Relaxed structures: C2/m ZnV2O6(10-1) on R-3m Al4C3(0001)

2 cells of ZnV2O6(10-1) on 6 of Al4C3(0001), with [010] along [1-210]; the film is strained by −3.6% and −4.7% in the plane and +4.9% along its normal. The learned potential PET-MAD placed the film on the substrate, for up to three pairs of terminations. DFT then relaxed up to 6 Å on each side of the interface, with the rest of the substrate held and the rest of the film rigid, and the same atoms of each slab alone.

The interface (72 Al, 54 C, 72 O, 24 V and 12 Zn atoms), relaxed in r2SCAN+rVV10:
234
Lattice="3.3304 0 0 0 17.3054 0 0 0 57.6" pbc="T T F"
Al 3.329 1.918 7.069
Al 1.663 4.802 7.069
Al 3.329 7.687 7.069
Al 1.663 10.571 7.069
Al 3.329 13.455 7.069
Al 1.663 16.339 7.069
C 1.663 2.879 7.306
C 3.329 5.763 7.306
C 1.663 8.647 7.306
C 3.329 11.532 7.306
C 1.663 14.416 7.306
C 3.329 17.3 7.306
Al 1.667 2.881 9.248
Al 0.002 5.765 9.248
Al 1.667 8.649 9.248
Al 0.002 11.533 9.248
Al 1.667 14.418 9.248
Al 0.002 17.302 9.248
C 0 1.919 10.255
C 1.665 4.804 10.255
C 0 7.688 10.255
C 1.665 10.572 10.255
C 0 13.456 10.255
C 1.665 16.341 10.255
Al 1.667 0.957 11.236
Al 0.001 3.841 11.236
Al 1.667 6.725 11.236
Al 0.001 9.609 11.236
Al 1.667 12.494 11.236
Al 0.001 15.378 11.236
C 1.665 0.961 13.145
C 0 3.846 13.145
C 1.665 6.73 13.145
C 0 9.614 13.145
C 1.665 12.498 13.145
C 0 15.383 13.145
Al 0 1.923 13.482
Al 1.665 4.807 13.482
Al 0 7.691 13.482
Al 1.665 10.575 13.482
Al 0 13.46 13.482
Al 1.665 16.344 13.482
Al 1.665 0.961 15.301
Al 0 3.846 15.301
Al 1.665 6.73 15.301
Al 0 9.614 15.301
Al 1.665 12.498 15.301
Al 0 15.383 15.301
C 0 1.923 15.638
C 1.665 4.807 15.638
C 0 7.691 15.638
C 1.665 10.575 15.638
C 0 13.46 15.638
C 1.665 16.344 15.638
Al 0 1.923 17.55
Al 1.665 4.807 17.55
Al 0 7.691 17.55
Al 1.665 10.575 17.55
Al 0 13.46 17.55
Al 1.665 16.344 17.55
C 1.665 0.961 18.541
C 0 3.846 18.541
C 1.665 6.73 18.541
C 0 9.614 18.541
C 1.665 12.498 18.541
C 0 15.383 18.541
Al 0 0 19.532
Al 1.665 2.884 19.532
Al 0 5.769 19.532
Al 1.665 8.653 19.532
Al 0 11.537 19.532
Al 1.665 14.421 19.532
C 0 0 21.445
C 1.665 2.884 21.445
C 0 5.769 21.445
C 1.665 8.653 21.445
C 0 11.537 21.445
C 1.665 14.421 21.445
Al 1.665 0.961 21.782
Al 0 3.846 21.782
Al 1.665 6.73 21.782
Al 0 9.614 21.782
Al 1.665 12.498 21.782
Al 0 15.383 21.782
Al 0 0 23.6
Al 1.665 2.884 23.6
Al 0 5.769 23.6
Al 1.665 8.653 23.6
Al 0 11.537 23.6
Al 1.665 14.421 23.6
C 1.665 0.961 23.938
C 0 3.846 23.938
C 1.665 6.73 23.938
C 0 9.614 23.938
C 1.665 12.498 23.938
C 0 15.383 23.938
Al 1.629 0.963 25.853
Al 3.31 3.857 25.858
Al 1.685 6.724 25.868
Al 0.035 9.615 25.854
Al 1.684 12.51 25.858
Al 3.309 15.377 25.868
C 3.293 0.004 26.823
C 1.62 2.895 26.819
C 1.7 8.656 26.823
C 0.043 11.548 26.819
C 3.318 5.764 26.856
C 1.675 14.416 26.857
Al 3.257 1.93 27.823
Al 1.736 10.583 27.823
Al 1.619 4.787 27.879
Al 0.043 7.713 27.853
Al 0.044 13.44 27.88
Al 1.619 16.366 27.853
C 3.157 1.931 29.724
C 1.834 10.584 29.724
C 1.589 4.797 29.84
C 0.12 7.695 29.779
C 0.072 13.449 29.841
C 1.541 16.348 29.779
Al 3.247 5.788 30.125
Al 1.745 14.441 30.126
Al 1.485 2.844 30.206
Al 0.176 11.496 30.207
Al 3.207 0.025 30.255
Al 1.784 8.678 30.255
O 2.925 0.302 32.097
O 1.338 2.392 32.099
O 2.064 8.954 32.097
O 0.321 11.044 32.099
O 2.288 6.416 32.694
O 2.699 15.069 32.693
V 2.962 2.182 32.851
V 2.026 10.835 32.851
O 3.031 3.943 33.242
O 1.958 12.597 33.241
Zn 1.348 4.865 33.456
V 2.286 7.885 33.467
Zn 0.31 13.519 33.454
V 2.7 16.538 33.467
O 0.632 8.121 34.069
O 1.024 16.773 34.069
O 2.725 1.525 34.352
O 2.261 10.178 34.352
O 0.804 5.498 35.27
O 0.851 14.15 35.269
O 2.368 7.422 35.567
O 2.618 16.075 35.567
O 0.887 3.006 36.13
O 0.769 11.659 36.13
V 0.714 7.574 36.236
V 0.942 16.226 36.236
Zn 2.577 1.767 36.423
Zn 2.409 10.42 36.423
O 0.94 0.53 36.712
V 0.832 4.587 36.687
O 0.716 9.183 36.712
V 0.823 13.239 36.686
O 2.499 4.759 37.303
O 2.486 13.412 37.303
O 0.827 6.699 37.659
O 0.827 15.351 37.659
O 2.494 2.103 38.446
O 2.494 10.756 38.446
O 0.827 4.055 38.818
O 0.827 12.707 38.818
O 2.494 8.327 39.347
O 2.494 16.979 39.347
V 2.492 4.251 39.449
V 2.492 12.904 39.449
Zn 0.829 7.075 39.664
Zn 0.829 15.728 39.664
V 2.494 1.247 39.881
V 2.494 9.899 39.881
O 2.493 5.826 39.977
O 2.493 14.479 39.977
O 0.829 1.441 40.511
O 0.829 10.094 40.511
O 2.492 3.395 40.883
O 2.492 12.047 40.883
O 0.829 7.452 41.67
O 0.829 16.105 41.67
O 2.493 0.751 42.042
O 2.493 9.403 42.042
O 0.829 5.022 42.571
O 0.829 13.675 42.571
V 0.827 0.947 42.673
V 0.827 9.6 42.673
Zn 2.494 3.771 42.889
Zn 2.494 12.424 42.889
V 0.829 6.595 43.105
V 0.829 15.248 43.105
O 0.828 2.522 43.201
O 0.828 11.175 43.201
O 2.494 6.79 43.735
O 2.494 15.443 43.735
O 0.827 0.09 44.107
O 0.827 8.743 44.107
O 2.494 4.148 44.895
O 2.494 12.801 44.895
O 0.828 6.077 45.253
O 0.828 14.73 45.253
O 2.495 1.668 45.833
O 2.495 10.321 45.833
V 2.493 6.259 45.874
V 2.493 14.912 45.874
Zn 0.829 0.45 46.136
Zn 0.829 9.103 46.136
V 2.493 3.271 46.323
V 2.493 11.924 46.323
O 2.494 7.835 46.406
O 2.494 16.488 46.406
O 0.828 3.438 46.939
O 0.828 12.091 46.939
O 2.495 5.356 47.282
O 2.495 14.009 47.282
O 0.829 0.695 48.168
O 0.829 9.347 48.168
O 2.493 2.739 48.506
O 2.493 11.391 48.506
V 0.827 2.876 49.182
Zn 2.497 5.695 49.231
V 0.827 11.528 49.182
Zn 2.497 14.347 49.231
O 0.835 6.91 49.278
O 0.835 15.563 49.278
O 0.826 4.481 49.741
V 0.83 8.595 49.65
O 0.826 13.134 49.741
V 0.83 17.248 49.65
O 2.496 8.582 50.335
O 2.496 17.234 50.335
O 0.831 1.916 50.501
O 0.831 10.569 50.501

The strained slab of C2/m ZnV2O6(10-1) alone (72 O, 24 V and 12 Zn atoms), relaxed in r2SCAN+rVV10:
108
Lattice="3.3304 0 0 0 17.3054 0 0 0 32" pbc="T T F"
O 2.49 0.307 6.783
O 2.494 8.96 6.782
O 0.826 2.294 6.943
O 0.829 10.947 6.942
O 2.492 6.388 7.533
O 2.489 15.041 7.533
V 2.49 2.28 7.628
V 2.493 10.932 7.628
O 2.491 3.967 8.013
Zn 0.826 5.168 8.038
O 2.495 12.62 8.013
Zn 0.828 13.821 8.038
V 2.492 7.995 8.098
V 2.49 16.648 8.099
O 0.827 8.136 8.768
O 0.825 16.789 8.769
O 2.49 1.535 9.111
O 2.492 10.187 9.11
O 0.826 5.535 9.99
O 0.825 14.188 9.99
O 2.491 7.471 10.329
O 2.49 16.123 10.33
O 0.825 3.048 10.853
O 0.826 11.701 10.852
V 0.826 7.62 10.957
V 0.825 16.273 10.958
Zn 2.49 1.792 11.149
Zn 2.491 10.444 11.149
O 0.825 0.572 11.45
V 0.826 4.625 11.395
O 0.826 9.225 11.449
V 0.825 13.278 11.395
O 2.491 4.791 12.021
O 2.491 13.443 12.021
O 0.825 6.738 12.381
O 0.825 15.391 12.381
O 2.491 2.143 13.168
O 2.491 10.795 13.168
O 0.825 4.094 13.54
O 0.825 12.747 13.54
O 2.492 8.366 14.069
O 2.492 17.019 14.069
V 2.49 4.291 14.171
V 2.49 12.943 14.171
Zn 0.826 7.114 14.386
Zn 0.826 15.767 14.386
V 2.491 1.286 14.603
V 2.491 9.939 14.603
O 2.49 5.866 14.699
O 2.49 14.518 14.699
O 0.826 1.481 15.233
O 0.826 10.133 15.233
O 2.49 3.434 15.605
O 2.49 12.087 15.605
O 0.826 7.491 16.392
O 0.826 16.144 16.392
O 2.49 0.79 16.764
O 2.49 9.443 16.764
O 0.826 5.062 17.293
O 0.826 13.715 17.293
V 0.824 0.987 17.395
V 0.824 9.639 17.395
Zn 2.492 3.81 17.61
Zn 2.492 12.463 17.61
V 0.826 6.635 17.827
V 0.826 15.287 17.827
O 0.825 2.562 17.923
O 0.825 11.214 17.923
O 2.491 6.829 18.457
O 2.491 15.482 18.457
O 0.825 0.13 18.829
O 0.825 8.783 18.829
O 2.491 4.187 19.616
O 2.491 12.84 19.616
O 0.826 6.117 19.975
O 0.826 14.769 19.975
O 2.493 1.708 20.555
V 2.49 6.298 20.596
O 2.493 10.36 20.555
V 2.49 14.951 20.596
Zn 0.827 0.489 20.858
Zn 0.827 9.142 20.858
V 2.49 3.311 21.044
V 2.49 11.963 21.044
O 2.491 7.874 21.128
O 2.491 16.527 21.128
O 0.825 3.478 21.661
O 0.825 12.13 21.661
O 2.493 5.395 22.004
O 2.493 14.048 22.004
O 0.826 0.734 22.89
O 0.826 9.387 22.89
O 2.49 2.778 23.228
O 2.49 11.431 23.228
V 0.825 2.915 23.903
V 0.825 11.568 23.903
Zn 2.495 5.734 23.953
O 0.833 6.95 24
Zn 2.495 14.387 23.953
O 0.833 15.602 24
V 0.828 8.635 24.372
V 0.828 17.287 24.372
O 0.824 4.521 24.463
O 0.824 13.173 24.463
O 2.494 8.621 25.057
O 2.494 17.274 25.057
O 0.829 1.955 25.222
O 0.829 10.608 25.222
